Relaxed structures from a DFT study of these cases:
- the reaction In(acac)* + Hacac(g) → In(acac)2* + H* (on O) at a top In atom (originally bonded to 5 O) on bare bixbyite In2O3(111)
- a top In atom (originally bonded to 5 O) carrying 1 acac (the surface has 1 H on its O atoms) on bare bixbyite In2O3(111)
- a top In atom (originally bonded to 5 O) carrying 2 acac (the surface has 2 H on its O atoms) on bare bixbyite In2O3(111)

They can include metastable forms and reference structures, such as a clean host or a free molecule. Learned potentials proposed many of the starting structures, and made any amorphous part.

A slab (C10H16In48O76), relaxed in r2SCAN+rVV10 with the first 40 atoms held:
150
Lattice="14.3236 0 0 -7.1618 12.4046 0 0 0 27.5" pbc="T T F"
O -0.072 6.263 6
O 1.769 9.211 6
O -1.705 9.331 6
O 3.417 6.011 6.369
O -3.668 6.436 6.37
O 0.243 12.359 6.369
O 10.505 0.03 6.508
O 8.788 2.981 6.468
O 1.933 3.287 6.508
O 5.347 3.3 6.468
O 7.343 6.12 6.468
O 9.039 9.083 6.508
In -0.003 8.268 6.784
In 6.966 1.944 6.857
In 9.152 5.06 6.857
In 5.36 5.396 6.857
In -1.804 5.543 6.966
In 3.259 8.071 6.965
In -1.463 11.191 6.966
In 10.611 2.016 7.104
In 3.6 2.203 7.105
In 1.517 5.307 7.093
In 7.267 8.181 7.105
In -3.327 8.433 7.094
In 1.802 11.065 7.093
In 0.326 2.225 7.333
In -5.4 11.005 7.333
In 5.066 11.575 7.333
O 1.904 0.682 7.372
O 12.775 1.308 7.37
O 6.798 10.41 7.373
O 5.116 0.781 7.595
O 11.085 4.04 7.595
O 5.277 7.579 7.595
O -0.346 4.232 7.854
O 3.665 9.989 7.854
O -3.326 10.585 7.854
O 1.596 7.308 8.069
O -1.633 7.364 8.07
O 0.03 10.133 8.069
O 5.465 5.053 8.949
O 7.246 2.168 8.962
O 8.798 5.144 8.954
O 10.509 1.807 9.24
O 3.468 2.378 9.235
O 7.49 8.201 9.228
O 1.949 4.867 9.372
O -3.903 8.288 9.364
O 1.97 11.661 9.382
O 0.304 1.988 9.455
O -5.606 11.154 9.471
O 5.276 11.68 9.468
In 10.503 3.984 9.747
In 2.033 0.846 9.848
In 5.354 1.287 9.775
In 12.582 1.361 9.784
In 5.599 7.119 9.757
In 6.842 10.206 9.794
In 0.021 4.141 9.961
In 7.159 4.126 9.97
In -3.591 10.326 9.966
In 3.565 10.337 9.965
In 1.739 6.91 10.133
In -2.025 7.417 10.127
In 0.29 10.476 10.116
In 8.711 1.145 10.246
In 3.831 4.268 10.203
In 8.973 6.976 10.178
O -1.941 3.403 10.517
O -0.315 6.238 10.54
O 1.861 9.026 10.461
O -1.569 9.52 10.489
O 5.172 9.034 10.573
O -3.282 12.379 10.589
O 10.843 5.883 10.697
O 3.819 6.462 10.714
O 6.828 0.057 10.791
O 5.55 3.095 10.973
O 8.88 3.22 11.027
O 7.109 6.074 10.98
O 7.131 10.499 11.843
O 1.563 0.986 11.915
O 12.787 0.977 11.855
H 6.524 2.512 12.064
O 0.3 3.914 12.077
O -3.864 10.075 12.075
O 3.495 10.698 12.086
O 3.278 4.228 12.285
O 9.196 7.498 12.33
O 9.029 0.722 12.433
O 1.582 6.988 12.443
O -1.885 7.567 12.628
In 2.09 9.101 12.596
In -1.788 9.642 12.617
In -1.596 3.014 12.692
In -0.268 5.988 12.729
O 0.347 10.23 12.656
In 10.722 6.097 12.824
In 5.347 9.583 12.841
In -3.864 12.243 12.805
In 11.076 0.199 12.946
In 3.663 6.254 12.855
In 7.08 0.005 12.97
O 6.817 2.3 13
In 1.842 2.853 13.038
In 8.621 9.465 12.974
In 7.166 12.332 13.03
In 7.354 6.331 13.076
In 9.014 2.919 13.171
O -1.991 4.957 13.398
O -1.942 11.559 13.421
O 10.984 2.243 13.527
O 8.983 5.01 13.485
O 5.524 5.383 13.533
O 3.799 8.256 13.466
O 3.567 1.784 13.604
In 4.955 3.346 13.602
O 6.918 8.324 13.595
O -5.481 11.348 13.925
O 5.415 11.473 13.917
O 0.042 1.988 14.054
O 0.812 5.171 14.491
H -0.059 2.029 15.011
O 3.299 4.213 14.96
O 8.605 2.319 15.252
H -0.151 7.538 15.393
C 7.172 0.45 15.488
C 8.438 1.106 15.523
O 5.786 2.388 15.507
H 10.554 0.799 15.645
C 0.948 5.731 15.63
H 2.442 11.674 15.56
C 5.931 1.164 15.703
H 3.855 0.753 15.83
H 0.007 11.825 15.834
C 9.637 0.292 15.946
H -1.114 6.166 15.933
C 3.23 4.866 16.051
C -0.15 6.665 16.058
H -2.284 11.724 16.144
C 4.779 0.394 16.284
H 5.246 5.428 16.305
C 2.067 5.552 16.446
C 4.462 4.945 16.896
H 9.644 0.21 17.037
H 4.82 3.937 17.111
H -0.036 7.016 17.082
H 4.739 0.612 17.357
H 2.086 6.068 17.395
H 4.303 5.501 17.817

A slab (C10H16In48O76), relaxed in r2SCAN+rVV10 with the first 40 atoms held:
150
Lattice="14.3236 0 0 -7.1618 12.4046 0 0 0 27.5" pbc="T T F"
O -0.072 6.263 6
O 1.769 9.211 6
O -1.705 9.331 6
O 3.417 6.011 6.369
O -3.668 6.436 6.37
O 0.243 12.359 6.369
O 10.505 0.03 6.508
O 8.788 2.981 6.468
O 1.933 3.287 6.508
O 5.347 3.3 6.468
O 7.343 6.12 6.468
O 9.039 9.083 6.508
In -0.003 8.268 6.784
In 6.966 1.944 6.857
In 9.152 5.06 6.857
In 5.36 5.396 6.857
In -1.804 5.543 6.966
In 3.259 8.071 6.965
In -1.463 11.191 6.966
In 10.611 2.016 7.104
In 3.6 2.203 7.105
In 1.517 5.307 7.093
In 7.267 8.181 7.105
In -3.327 8.433 7.094
In 1.802 11.065 7.093
In 0.326 2.225 7.333
In -5.4 11.005 7.333
In 5.066 11.575 7.333
O 1.904 0.682 7.372
O 12.775 1.308 7.37
O 6.798 10.41 7.373
O 5.116 0.781 7.595
O 11.085 4.04 7.595
O 5.277 7.579 7.595
O -0.346 4.232 7.854
O 3.665 9.989 7.854
O -3.326 10.585 7.854
O 1.596 7.308 8.069
O -1.633 7.364 8.07
O 0.03 10.133 8.069
O 7.241 2.181 8.946
O 5.456 5.055 8.948
O 8.799 5.168 8.942
O 10.524 1.812 9.227
O 3.465 2.376 9.239
O 7.487 8.207 9.229
O 1.944 4.858 9.388
O -3.906 8.297 9.372
O 1.974 11.647 9.353
O 0.296 1.985 9.465
O -5.605 11.156 9.475
O 5.28 11.684 9.475
In 10.516 4.003 9.727
In 5.351 1.285 9.776
In 12.576 1.36 9.808
In 5.594 7.123 9.756
In 6.843 10.208 9.798
In 2.031 0.846 9.858
In 7.155 4.139 9.944
In 0.011 4.138 9.973
In -3.589 10.335 9.976
In 3.567 10.339 9.967
In 1.738 6.902 10.134
In -2.026 7.425 10.13
In 0.295 10.462 10.119
In 8.714 1.142 10.172
In 3.833 4.26 10.218
In 8.972 6.984 10.177
O -1.953 3.403 10.543
O -0.323 6.234 10.545
O 1.876 9.015 10.453
O -1.579 9.523 10.489
O 5.172 9.036 10.578
O -3.288 12.386 10.61
O 10.841 5.892 10.701
O 3.822 6.451 10.717
O 6.832 0.055 10.752
O 5.564 3.091 10.969
O 8.886 3.251 10.958
O 7.11 6.079 10.973
O 1.559 0.983 11.929
O 12.736 0.994 11.898
O 7.125 10.506 11.851
H 6.532 2.572 12.068
O 0.278 3.915 12.102
O -3.859 10.082 12.098
O 3.489 10.694 12.095
O 9.071 0.76 12.29
O 3.28 4.211 12.307
O 9.191 7.487 12.35
O 1.582 6.98 12.437
O -1.885 7.574 12.638
In 2.094 9.093 12.591
In -1.778 9.66 12.624
O 0.354 10.229 12.586
In -1.636 3.008 12.733
In -0.277 5.99 12.737
In 10.715 6.096 12.827
In 5.34 9.583 12.846
In -3.849 12.249 12.845
In 7.129 0.018 12.924
In 3.663 6.245 12.854
In 11.031 0.19 13.001
O 6.857 2.324 12.994
In 1.828 2.842 13.029
In 9.01 2.894 13.043
In 8.618 9.47 12.984
In 7.149 12.336 13.043
In 7.35 6.324 13.069
O -2.008 4.953 13.41
O -1.9 11.595 13.419
O 8.969 4.965 13.481
O 5.529 5.375 13.521
O 3.801 8.245 13.467
O 10.913 2.243 13.628
O 6.916 8.321 13.595
O 3.542 1.795 13.67
In 4.958 3.339 13.677
O -5.491 11.354 13.933
O 5.402 11.469 13.929
O 0.017 1.991 14.066
O 0.787 5.252 14.541
O 7.963 0.338 14.88
H -0.076 2.023 15.025
O 3.324 4.301 15.011
H -0.068 7.748 15.163
O 5.948 2.42 15.461
C 1.018 5.963 15.576
H 0.877 10.265 15.816
C -0.03 6.979 15.945
H 3.468 1.646 16.043
C 3.327 5.137 15.969
H -1.01 6.496 15.964
C 0.296 12.302 15.981
H 5.14 6.205 16.14
C 5.554 1.528 16.264
C 2.19 5.885 16.33
C 0.978 11.083 16.538
C 6.348 0.414 16.638
H 2.047 11.286 16.636
H 5.262 4.529 16.661
C 4.619 5.409 16.683
C 4.185 1.653 16.868
H 0.165 7.47 16.896
H 2.283 6.548 17.179
H 4.085 2.614 17.376
H 0.576 10.764 17.498
H -1.171 12.247 17.485
H 3.957 0.847 17.561
H 4.456 5.745 17.706

A slab (C10H16In48O76), relaxed in r2SCAN+rVV10 with the first 40 atoms held:
150
Lattice="14.3236 0 0 -7.1618 12.4046 0 0 0 27.5" pbc="T T F"
O -0.072 6.263 6
O 1.769 9.211 6
O -1.705 9.331 6
O 3.417 6.011 6.369
O -3.668 6.436 6.37
O 0.243 12.359 6.369
O 10.505 0.03 6.508
O 8.788 2.981 6.468
O 1.933 3.287 6.508
O 5.347 3.3 6.468
O 7.343 6.12 6.468
O 9.039 9.083 6.508
In -0.003 8.268 6.784
In 6.966 1.944 6.857
In 9.152 5.06 6.857
In 5.36 5.396 6.857
In -1.804 5.543 6.966
In 3.259 8.071 6.965
In -1.463 11.191 6.966
In 10.611 2.016 7.104
In 3.6 2.203 7.105
In 1.517 5.307 7.093
In 7.267 8.181 7.105
In -3.327 8.433 7.094
In 1.802 11.065 7.093
In 0.326 2.225 7.333
In -5.4 11.005 7.333
In 5.066 11.575 7.333
O 1.904 0.682 7.372
O 12.775 1.308 7.37
O 6.798 10.41 7.373
O 5.116 0.781 7.595
O 11.085 4.04 7.595
O 5.277 7.579 7.595
O -0.346 4.232 7.854
O 3.665 9.989 7.854
O -3.326 10.585 7.854
O 1.596 7.308 8.069
O -1.633 7.364 8.07
O 0.03 10.133 8.069
O 5.465 5.052 8.95
O 7.247 2.169 8.962
O 8.798 5.143 8.954
O 10.509 1.807 9.24
O 3.468 2.378 9.235
O 7.49 8.201 9.228
O 1.949 4.867 9.371
O -3.903 8.289 9.364
O 1.971 11.661 9.382
O 0.304 1.987 9.455
O -5.606 11.154 9.472
O 5.276 11.68 9.468
In 10.503 3.985 9.747
In 2.033 0.847 9.849
In 5.354 1.287 9.776
In 12.582 1.361 9.783
In 5.599 7.119 9.758
In 6.842 10.206 9.794
In 0.021 4.14 9.959
In 7.159 4.126 9.97
In -3.591 10.327 9.967
In 3.565 10.336 9.965
In 1.741 6.909 10.133
In -2.025 7.418 10.126
In 0.291 10.476 10.116
In 8.711 1.145 10.247
In 3.831 4.268 10.202
In 8.973 6.977 10.177
O -1.942 3.402 10.516
O -0.316 6.238 10.538
O 1.861 9.025 10.462
O -1.569 9.52 10.488
O 5.172 9.034 10.573
O -3.282 12.38 10.59
O 10.843 5.884 10.696
O 3.82 6.461 10.715
O 6.828 0.057 10.791
O 5.55 3.095 10.975
O 8.881 3.221 11.029
O 7.111 6.074 10.98
O 7.13 10.499 11.843
O 1.565 0.987 11.916
O 12.787 0.976 11.854
H 6.529 2.511 12.066
O 0.299 3.912 12.073
O -3.864 10.076 12.075
O 3.495 10.696 12.086
O 3.277 4.226 12.283
O 9.197 7.499 12.329
O 9.03 0.722 12.433
O 1.582 6.986 12.442
O -1.884 7.568 12.63
In 2.09 9.099 12.596
In -1.788 9.643 12.617
In -1.596 3.013 12.69
In -0.269 5.988 12.725
O 0.347 10.23 12.655
In 10.722 6.099 12.823
In 5.346 9.581 12.842
In -3.864 12.246 12.807
In 11.076 0.198 12.945
In 3.662 6.251 12.86
In 7.082 0.005 12.971
O 6.819 2.3 13.002
In 1.841 2.856 13.04
In 8.621 9.465 12.974
In 7.166 12.332 13.029
In 7.356 6.33 13.076
In 9.016 2.92 13.173
O -1.991 4.957 13.397
O -1.942 11.561 13.421
O 10.985 2.243 13.527
O 8.988 5.012 13.491
O 5.527 5.383 13.528
O 3.798 8.254 13.469
O 3.566 1.788 13.611
In 4.955 3.348 13.597
O 6.919 8.324 13.595
O -5.481 11.348 13.925
O 5.415 11.472 13.916
O 0.041 1.987 14.054
O 0.808 5.155 14.481
H -0.062 2.024 15.011
O 3.295 4.235 14.952
O 8.61 2.316 15.253
C 7.172 0.452 15.488
C 8.439 1.103 15.523
O 5.789 2.392 15.508
H -0.269 7.431 15.494
H 10.555 0.788 15.644
H 2.436 11.667 15.569
C 5.932 1.169 15.704
C 0.897 5.659 15.651
H 0.004 11.827 15.834
C 9.636 0.287 15.949
H 3.854 0.771 15.854
H -1.189 5.993 15.92
C 3.199 4.849 16.063
C -0.249 6.52 16.105
H -2.291 11.731 16.126
C 4.781 0.398 16.287
H 5.2 5.452 16.341
C 2.011 5.481 16.475
C 4.424 4.938 16.917
H 9.644 0.211 17.04
H 4.804 3.934 17.113
H -0.175 6.811 17.151
H 4.76 0.595 17.364
H 2.003 5.957 17.445
H 4.247 5.471 17.849

A slab (C10H16In48O76), relaxed in r2SCAN+rVV10 with the first 40 atoms held:
150
Lattice="14.3236 0 0 -7.1618 12.4046 0 0 0 27.5" pbc="T T F"
O -0.072 6.263 6
O 1.769 9.211 6
O -1.705 9.331 6
O 3.417 6.011 6.369
O -3.668 6.436 6.37
O 0.243 12.359 6.369
O 10.505 0.03 6.508
O 8.788 2.981 6.468
O 1.933 3.287 6.508
O 5.347 3.3 6.468
O 7.343 6.12 6.468
O 9.039 9.083 6.508
In -0.003 8.268 6.784
In 6.966 1.944 6.857
In 9.152 5.06 6.857
In 5.36 5.396 6.857
In -1.804 5.543 6.966
In 3.259 8.071 6.965
In -1.463 11.191 6.966
In 10.611 2.016 7.104
In 3.6 2.203 7.105
In 1.517 5.307 7.093
In 7.267 8.181 7.105
In -3.327 8.433 7.094
In 1.802 11.065 7.093
In 0.326 2.225 7.333
In -5.4 11.005 7.333
In 5.066 11.575 7.333
O 1.904 0.682 7.372
O 12.775 1.308 7.37
O 6.798 10.41 7.373
O 5.116 0.781 7.595
O 11.085 4.04 7.595
O 5.277 7.579 7.595
O -0.346 4.232 7.854
O 3.665 9.989 7.854
O -3.326 10.585 7.854
O 1.596 7.308 8.069
O -1.633 7.364 8.07
O 0.03 10.133 8.069
O 7.239 2.186 8.936
O 8.813 5.193 8.934
O 5.447 5.03 8.961
O 10.524 1.813 9.227
O 7.482 8.207 9.231
O 3.496 2.388 9.251
O 1.971 11.652 9.349
O 1.934 4.864 9.381
O -3.91 8.299 9.367
O 0.301 1.987 9.465
O -5.61 11.159 9.474
O 5.278 11.687 9.473
In 5.353 1.239 9.738
In 10.523 4.007 9.73
In 12.575 1.362 9.81
In 5.591 7.126 9.76
In 6.838 10.211 9.8
In 2.029 0.851 9.868
In 7.19 4.153 9.906
In 0.006 4.141 9.976
In -3.598 10.334 9.979
In 3.562 10.345 9.968
In 1.731 6.911 10.137
In -2.029 7.43 10.133
In 0.293 10.465 10.129
In 8.709 1.146 10.174
In 3.806 4.277 10.219
In 8.971 6.995 10.187
O -1.949 3.407 10.541
O -0.326 6.238 10.543
O 1.877 9.017 10.452
O -1.59 9.528 10.482
O 5.167 9.039 10.575
O -3.297 12.387 10.605
O 6.819 0.055 10.733
O 10.84 5.896 10.705
O 3.82 6.45 10.718
O 8.884 3.262 10.939
O 5.62 3.052 10.95
O 7.102 6.071 10.971
H 6.176 2.732 11.808
O 1.562 0.994 11.937
O 12.726 1.005 11.899
O 7.113 10.521 11.851
O 0.28 3.918 12.103
O -3.869 10.09 12.1
O 3.481 10.704 12.092
O 9.037 0.761 12.284
O 3.314 4.197 12.302
O 9.183 7.495 12.346
O 1.581 6.979 12.437
O -1.889 7.582 12.631
In 2.079 9.105 12.593
In -1.776 9.674 12.618
O 0.342 10.25 12.559
In -1.656 3.017 12.737
In -0.279 5.993 12.735
In 10.706 6.096 12.831
In 5.324 9.598 12.847
In 7.069 0.111 12.925
In 3.668 6.235 12.864
In -3.866 12.257 12.86
In 11.003 0.211 12.996
O 6.798 2.348 12.993
In 1.839 2.859 13.04
In 8.91 2.898 13.036
In 8.606 9.478 12.981
In 7.134 12.35 13.047
In 7.337 6.326 13.073
O -2.006 4.966 13.418
O -1.921 11.605 13.416
O 8.956 4.979 13.477
O 3.789 8.246 13.459
O 10.862 2.272 13.583
O 5.526 5.367 13.56
O 6.902 8.329 13.581
O 3.538 1.801 13.698
In 5.006 3.307 13.818
O -5.51 11.36 13.938
O 5.38 11.487 13.926
O 0.008 2.002 14.065
O 0.808 5.234 14.531
O 7.942 0.25 14.899
H -0.087 2.028 15.023
O 3.328 4.281 15.038
H -0.086 7.704 15.191
O 5.939 2.343 15.578
C 1.009 5.921 15.586
H 0.815 10.141 15.743
H -1.031 6.427 15.945
C 3.309 5.093 16.018
C -0.056 6.918 15.957
C 0.262 12.178 15.973
H 3.445 1.49 16.067
H 5.189 6.024 16.158
C 5.528 1.405 16.322
C 2.165 5.832 16.366
C 0.928 10.932 16.493
C 6.305 0.267 16.641
H 1.999 11.118 16.595
C 4.587 5.337 16.763
C 4.148 1.507 16.906
H 5.161 4.414 16.855
H 0.116 7.391 16.922
H 2.234 6.476 17.233
H 4.022 2.465 17.414
H 0.522 10.587 17.442
H -1.23 12.058 17.45
H 3.918 0.693 17.591
H 4.42 5.786 17.74
